Relaxed surfaces of ZrCuSiAs (P4/nmm)

Miller indices refer to the conventional cell with roughly a = 3.7 Å, c = 9.6 Å. A slab's termination, or an adsorbate's site, needn't be the most stable one. Unless it was free, the lattice is the bulk crystal's, which may come from another functional.

A (001) slab (2 As, 2 Cu, 2 Si and 2 Zr atoms), relaxed in RPBE with the first 4 atoms held:
8
Lattice="3.6949 0 0 0 3.6949 0 0 0 23.0175" pbc="T T F"
Cu 2.771 0.924 6.356
Cu 0.924 2.771 6.356
As 0.924 0.924 8.034
Zr 2.771 2.771 8.977
Si 2.771 0.924 11.137
Si 0.924 2.771 11.137
Zr 0.924 0.924 13.331
As 2.771 2.771 14.186

A (001) slab with H added as an adsorbate (4 As, 4 Cu, 1 H, 4 Si and 4 Zr atoms), relaxed in RPBE with the first 8 atoms held:
17
Lattice="3.6949 3.6949 0 -3.6949 3.6949 0 0 0 23.0175" pbc="T T F"
As -0.924 2.771 6.332
As 2.771 2.771 6.332
Zr 0.924 0.924 7.186
Zr 0.924 4.619 7.186
Si -0.924 0.924 9.381
Si -2.771 2.771 9.381
Si 0.924 2.771 9.381
Si -0.924 4.619 9.381
Zr 2.771 2.771 11.512
Zr -0.924 2.771 11.568
As 0.924 0.924 12.502
As 0.924 4.619 12.502
Cu 0.939 2.771 14.226
Cu -0.924 4.634 14.226
Cu 2.771 4.603 14.226
Cu 0.908 6.466 14.226
H 2.771 2.771 14.677

A (001) slab with H added as an adsorbate (4 As, 4 Cu, 1 H, 4 Si and 4 Zr atoms), relaxed in RPBE with the first 8 atoms held:
17
Lattice="3.6949 3.6949 0 -3.6949 3.6949 0 0 0 23.0175" pbc="T T F"
Cu -0.924 0.924 6.356
Cu -2.771 2.771 6.356
Cu 0.924 2.771 6.356
Cu -0.924 4.619 6.356
As 0.924 0.924 8.034
As 0.924 4.619 8.034
Zr -0.924 2.771 8.977
Zr 2.771 2.771 8.977
Si 0.931 2.772 11.144
Si -0.923 4.626 11.144
Si 2.772 4.612 11.144
Si 0.917 6.467 11.144
Zr 0.925 0.925 13.333
Zr 0.925 4.619 13.333
As -0.923 2.772 14.224
As 2.772 2.772 14.301
H 2.774 2.774 15.831

A (001) slab with N added as an adsorbate (4 As, 4 Cu, 1 N, 4 Si and 4 Zr atoms), relaxed in RPBE with the first 8 atoms held:
17
Lattice="3.6949 3.6949 0 -3.6949 3.6949 0 0 0 23.0175" pbc="T T F"
Cu -0.924 0.924 6.356
Cu -2.771 2.771 6.356
Cu 0.924 2.771 6.356
Cu -0.924 4.619 6.356
As 0.924 0.924 8.034
As 0.924 4.619 8.034
Zr -0.924 2.771 8.977
Zr 2.771 2.771 8.977
Si -0.912 0.914 11.144
Si 0.906 2.771 11.08
Si -0.912 4.629 11.144
Si -2.757 2.771 11.155
Zr 0.975 1.105 13.369
Zr 0.975 4.437 13.369
N 2.181 2.771 13.999
As -1.084 2.771 14.167
As -0.067 6.466 15.194

A (001) slab with N added as an adsorbate (4 As, 4 Cu, 1 N, 4 Si and 4 Zr atoms), relaxed in RPBE with the first 8 atoms held:
17
Lattice="3.6949 3.6949 0 -3.6949 3.6949 0 0 0 23.0175" pbc="T T F"
As -0.924 2.771 6.332
As 2.771 2.771 6.332
Zr 0.924 0.924 7.186
Zr 0.924 4.619 7.186
Si -0.924 0.924 9.381
Si -2.771 2.771 9.381
Si 0.924 2.771 9.381
Si -0.924 4.619 9.381
Zr -0.924 2.771 11.536
Zr 2.771 2.771 11.577
As 0.924 0.924 12.381
As 0.924 4.619 12.381
Cu 0.951 2.771 14.191
Cu -0.924 4.645 14.191
Cu 2.771 4.592 14.191
Cu 0.897 6.466 14.191
N -0.924 2.771 14.668

A (001) slab (4 As, 4 Cu, 4 Si and 4 Zr atoms), relaxed in RPBE with the first 8 atoms held:
16
Lattice="3.6949 3.6949 0 -3.6949 3.6949 0 0 0 23.0175" pbc="T T F"
As -0.924 2.771 6.332
As 2.771 2.771 6.332
Zr 0.924 0.924 7.186
Zr 0.924 4.619 7.186
Si -0.924 0.924 9.381
Si -2.771 2.771 9.381
Si 0.924 2.771 9.381
Si -0.924 4.619 9.381
Zr -0.924 2.771 11.541
Zr 2.771 2.771 11.542
As 0.924 0.924 12.465
As 0.924 4.619 12.465
Cu 0.925 2.771 14.154
Cu -0.924 4.62 14.154
Cu 2.771 4.618 14.154
Cu 0.923 6.466 14.154
